Relaxed structures from a DFT study of an ordered monolayer of the aminosilane C10H17NSi (O-H* + R-SiMe2(NMe2) → O-SiMe2R* + HNMe2, R = phenyl) on α-cristobalite SiO2(101) with 4.9 single silanols per nm²; 2.45 molecules per nm², 2 per cell

They can include metastable forms, forms that only their symmetry keeps from distorting, and reference structures, such as a clean host or a free molecule. Many lattices were held, and may come from another functional. Learned potentials proposed many of the starting structures, and made any amorphous part.

A slab (16 C, 28 H, 32 O and 18 Si atoms), relaxed in rev-vdW-DF2 with the first 20 atoms held:
94
Lattice="7.4545 -6.3459 0 5.4021 6.3459 0 0 0 36" pbc="T T F"
H 10.807 -0.359 1
H 7.08 2.814 1
H 5.457 -2.989 1.474
H 1.73 0.184 1.474
O 9.588 -2.071 2.332
O 5.86 1.102 2.332
Si 10.316 -0.631 2.355
Si 6.589 2.542 2.355
Si 5.981 -2.879 2.843
Si 2.254 0.294 2.843
O 9.267 0.518 2.774
O 5.539 3.691 2.774
O 7.454 -3.53 2.898
O 3.727 -0.357 2.898
Si 8.959 -3.156 3.345
O 6.11 -1.333 3.29
Si 5.232 0.017 3.345
O 2.383 1.84 3.29
O 11.533 -0.595 3.414
O 7.806 2.577 3.414
O 5.013 -3.672 3.897
O 1.288 -0.495 3.895
Si 9.104 1.711 3.872
Si 5.381 4.888 3.868
O 8.988 -2.493 4.829
O 5.215 0.654 4.854
O 8.903 1.086 5.361
O 5.206 4.274 5.363
O 7.743 -4.275 6.312
Si 8.419 -2.794 6.318
O 4.025 -1.102 6.42
Si 4.707 0.375 6.377
O 7.317 -1.672 6.728
O 11.035 0.547 6.912
Si 9.547 1.201 6.857
O 3.625 1.496 6.857
Si 5.832 4.43 6.861
O 7.305 3.753 6.983
O 4.296 -3.593 7.31
O 0.605 -0.356 7.297
Si 7.134 -5.362 7.363
O 9.646 -2.698 7.381
Si 3.428 -2.22 7.441
O 5.966 0.474 7.407
Si 7.208 -0.484 7.851
O 8.594 0.373 7.885
Si 3.465 2.757 7.881
O 4.815 3.673 7.879
O 7.07 -4.765 8.886
O 3.56 -1.677 8.975
H 7.886 -4.439 9.308
O 6.992 -1.08 9.358
O 3.152 2.29 9.406
H 6.415 2.694 9.379
H 6.11 -1.443 9.566
H 7.96 1.832 9.643
H 10.056 -0.974 9.803
H 11.803 -1.132 10.139
C 7.274 2.589 10.054
H 1.126 -0.384 10.164
Si 2.8 -2.188 10.399
H 5.021 -4.182 10.466
C 10.798 -1.354 10.526
Si 3.054 3.172 10.843
H 8.043 -2.852 10.9
H 4.501 0.557 10.909
C 1.717 -0.79 11
H 6.918 2.2 11.017
H 2.315 0.029 11.426
C 4.931 -3.749 11.469
C 8.785 -3.37 11.532
H 10.653 -0.784 11.459
H 8.49 -4.423 11.652
C 4.058 -2.669 11.705
C 4.84 1.13 11.778
H 6.422 5.194 11.774
C 4.335 2.424 11.992
H 6.353 -5.14 12.3
H 6.212 -0.414 12.412
C 5.687 -4.3 12.504
H 8.732 -2.903 12.53
C 5.819 0.586 12.613
C 3.977 -2.16 13.013
C 4.844 3.156 13.081
H 3.309 -1.322 13.232
H 4.478 4.17 13.278
C 6.321 1.335 13.678
C 5.591 -3.779 13.797
C 5.831 2.623 13.913
C 4.738 -2.704 14.049
H 7.107 0.923 14.315
H 6.183 -4.214 14.607
H 6.229 3.216 14.74
H 4.666 -2.286 15.057

A slab (16 C, 28 H, 32 O and 18 Si atoms), relaxed in rev-vdW-DF2 with the first 20 atoms held:
94
Lattice="9.1294 3.173 0 1.6749 9.5189 0 0 0 36" pbc="T T F"
H 7.08 2.814 1
H 3.353 5.987 1
H 7.132 6.53 1.474
H 3.405 9.703 1.474
O 2.133 4.275 2.332
O 7.535 10.621 2.332
Si 6.589 2.542 2.355
Si 2.862 5.715 2.355
O 5.539 3.691 2.774
Si 7.656 6.64 2.843
O 1.812 6.864 2.774
Si 3.929 9.813 2.843
O 9.129 5.989 2.898
O 5.402 9.162 2.898
O 2.383 1.84 3.29
Si 1.505 3.19 3.345
O 7.785 8.186 3.29
Si 6.907 9.536 3.345
O 4.078 5.75 3.414
O 9.481 12.096 3.414
Si 5.376 4.888 3.873
O 6.691 5.846 3.895
Si 1.651 8.061 3.874
O 2.962 9.021 3.896
O 1.593 3.829 4.829
O 6.873 10.162 4.863
O 5.164 4.3 5.375
O 1.439 7.479 5.379
O 9.32 5.254 6.242
Si 0.937 3.535 6.276
O 5.515 8.433 6.325
Si 6.282 9.871 6.357
O 8.99 7.892 6.563
O 3.557 1.502 6.839
Si 5.726 4.463 6.898
Si 1.98 7.614 6.913
O 7.212 3.818 7.029
O 3.448 6.939 7.076
O 2.092 3.595 7.416
Si 8.746 4.223 7.371
O 5.87 6.017 7.354
Si 4.976 7.378 7.448
O 2.141 9.181 7.36
O 7.49 9.877 7.451
Si 8.805 8.976 7.772
Si 3.387 2.724 7.907
O 4.721 3.667 7.898
O 10.067 10.004 7.886
O 8.847 4.982 8.835
O 5.106 8.043 8.916
H 8.627 7.168 9.102
O 8.641 8.147 9.172
O 3.107 2.225 9.435
H 0.424 1.551 9.46
H 3.486 5.333 9.572
H 2.714 8.775 9.634
H 1.745 5.036 9.721
C 2.705 4.955 10.247
H 5.576 5.338 10.24
H 7.167 6.081 10.509
Si 5.362 7.8 10.552
C 2.563 8.402 10.65
H 9.558 11.921 10.602
H 6.193 10.101 10.724
Si 3.027 3.219 10.814
C 6.111 6.108 10.815
H 7.522 8.955 11.014
H 5.514 3.123 11.117
H 2.658 5.618 11.121
C 6.461 9.154 11.215
C 10.404 11.549 11.188
C 3.667 7.91 11.364
H 9.568 7.661 11.548
C 4.631 3.076 11.775
H 6.074 5.819 11.877
C 1.624 2.713 11.959
C 9.666 6.76 12.16
H 6.314 9.27 12.303
H 4.687 2.15 12.364
H 4.689 3.923 12.479
C 10.196 11.027 12.466
C 3.441 7.421 12.664
H 4.218 10.398 12.672
C 1.712 1.579 12.789
H 9.187 10.988 12.884
C 8.713 6.513 13.151
C 2.155 7.385 13.208
H 4.276 7.025 13.254
H 7.887 7.214 13.293
C 0.759 1.326 13.776
C 8.822 5.382 13.96
H 1.997 6.973 14.208
H 0.851 0.438 14.403
H 8.081 5.19 14.74

A slab (16 C, 28 H, 32 O and 18 Si atoms), relaxed in rev-vdW-DF2 with the first 20 atoms held:
94
Lattice="7.4545 -6.3459 0 5.4021 6.3459 0 0 0 36" pbc="T T F"
H 10.807 -0.359 1
H 7.08 2.814 1
H 5.457 -2.989 1.474
H 1.73 0.184 1.474
O 9.588 -2.071 2.332
O 5.86 1.102 2.332
Si 10.316 -0.631 2.355
Si 6.589 2.542 2.355
Si 5.981 -2.879 2.843
Si 2.254 0.294 2.843
O 9.267 0.518 2.774
O 5.539 3.691 2.774
O 7.454 -3.53 2.898
O 3.727 -0.357 2.898
Si 8.959 -3.156 3.345
O 6.11 -1.333 3.29
Si 5.232 0.017 3.345
O 2.383 1.84 3.29
O 11.533 -0.595 3.414
O 7.806 2.577 3.414
O 5.017 -3.674 3.896
O 1.29 -0.504 3.895
Si 9.104 1.717 3.865
Si 5.375 4.888 3.873
O 9.01 -2.526 4.848
O 5.271 0.595 4.876
O 8.86 1.125 5.354
O 5.136 4.313 5.374
O 7.656 -4.33 6.223
Si 8.393 -2.877 6.307
O 3.894 -1.138 6.345
Si 4.676 0.291 6.362
O 7.293 -1.75 6.717
O 3.628 1.477 6.74
O 10.935 0.573 6.925
Si 9.454 1.237 6.864
Si 5.709 4.434 6.896
O 7.176 3.741 6.977
Si 7.043 -5.34 7.354
Si 3.289 -2.193 7.429
O 0.469 -0.364 7.393
O 9.579 2.778 7.382
O 9.544 -2.867 7.457
O 5.843 0.272 7.505
O 8.465 0.402 7.838
Si 7.178 -0.592 7.864
Si 3.427 2.634 7.873
O 4.681 3.67 7.897
O 7.122 -4.675 8.848
O 3.337 -1.547 8.927
H 6.997 -3.714 8.967
O 7.113 -1.295 9.33
H 7.435 1.934 9.375
O 3.299 2.019 9.379
H 2.861 1.155 9.494
H 6.15 3.137 9.674
H 10.221 -1.035 9.763
H 0.633 -0.475 10.138
C 7.092 2.722 10.06
H 9.66 0.595 10.222
H 5.072 -3.606 10.372
Si 2.957 -2.316 10.391
C 9.671 -0.46 10.527
H 5.171 -0.048 10.674
H 8.799 -3.525 10.839
Si 7.966 -1.181 10.788
H 6.865 2.26 11.029
C 4.499 -3.061 11.138
C 0.963 -0.451 11.182
C 8.179 -2.891 11.491
H 10.239 -0.545 11.469
H 5.153 -2.305 11.592
C 2.137 -1.121 11.571
C 5.624 0.286 11.613
H 7.221 -3.396 11.669
H 6.737 -5.593 11.782
C 6.935 -0.108 11.931
H 9.614 2.561 11.921
C 7.641 -6.108 12.113
H 3.901 1.47 12.153
C 4.908 1.157 12.438
H 8.696 -2.812 12.463
C 2.507 -1.075 12.927
C 7.504 0.395 13.117
H 3.414 -1.586 13.264
H 8.527 0.116 13.396
C 0.568 0.269 13.456
C 5.497 1.657 13.6
C 1.732 -0.386 13.862
C 6.796 1.27 13.943
H 7.414 -5.536 14.186
H 4.949 2.356 14.235
H 7.263 1.663 14.85
H 2.038 -0.362 14.911
